Relaxed crystal structures

CaIrP (P213), relaxed in r2SCAN:
{"group": "P2_13", "cell": {"a": 6.183}, "sites": [["Ca", "4a", 0.111, 0.111, 0.111], ["Ir", "4a", 0.4166, 0.4166, 0.4166], ["P", "4a", 0.8306, 0.8306, 0.8306]]}

NaIrP (P213), relaxed in r2SCAN:
{"group": "P2_13", "cell": {"a": 6.207}, "sites": [["Na", "4a", 0.1218, 0.1218, 0.1218], ["Ir", "4a", 0.3998, 0.3998, 0.3998], ["P", "4a", 0.8421, 0.8421, 0.8421]]}

LaIrB (P213), relaxed in r2SCAN:
{"group": "P2_13", "cell": {"a": 6.005}, "sites": [["La", "4a", 0.13, 0.13, 0.13], ["Ir", "4a", 0.4071, 0.4071, 0.4071], ["B", "4a", 0.8457, 0.8457, 0.8457]]}

IrBeP (P213), relaxed in r2SCAN:
{"group": "P2_13", "cell": {"a": 5.437}, "sites": [["Ir", "4a", 0.0163, 0.0163, 0.0163], ["Be", "4a", 0.2779, 0.2779, 0.2779], ["P", "4a", 0.763, 0.763, 0.763]]}

YIrC (P213), relaxed in r2SCAN:
{"group": "P2_13", "cell": {"a": 5.682}, "sites": [["Y", "4a", 0.0838, 0.0838, 0.0838], ["Ir", "4a", 0.421, 0.421, 0.421], ["C", "4a", 0.821, 0.821, 0.821]]}

LaIrC (P213), relaxed in r2SCAN:
{"group": "P2_13", "cell": {"a": 5.874}, "sites": [["La", "4a", 0.1, 0.1, 0.1], ["Ir", "4a", 0.4104, 0.4104, 0.4104], ["C", "4a", 0.8337, 0.8337, 0.8337]]}

ThIrB (P213), relaxed in r2SCAN:
{"group": "P2_13", "cell": {"a": 5.97}, "sites": [["Th", "4a", 0.104, 0.104, 0.104], ["Ir", "4a", 0.4267, 0.4267, 0.4267], ["B", "4a", 0.8299, 0.8299, 0.8299]]}

CaIrB (P213), relaxed in r2SCAN:
{"group": "P2_13", "cell": {"a": 5.826}, "sites": [["Ca", "4a", 0.1183, 0.1183, 0.1183], ["Ir", "4a", 0.4019, 0.4019, 0.4019], ["B", "4a", 0.8422, 0.8422, 0.8422]]}

IrGeP (P213), relaxed in r2SCAN:
{"group": "P2_13", "cell": {"a": 5.86}, "sites": [["Ir", "4a", 0.0254, 0.0254, 0.0254], ["Ge", "4a", 0.378, 0.378, 0.378], ["P", "4a", 0.6188, 0.6188, 0.6188]]}

ScIrC (P213), relaxed in r2SCAN:
{"group": "P2_13", "cell": {"a": 5.466}, "sites": [["Sc", "4a", 0.0777, 0.0777, 0.0777], ["Ir", "4a", 0.428, 0.428, 0.428], ["C", "4a", 0.8126, 0.8126, 0.8126]]}
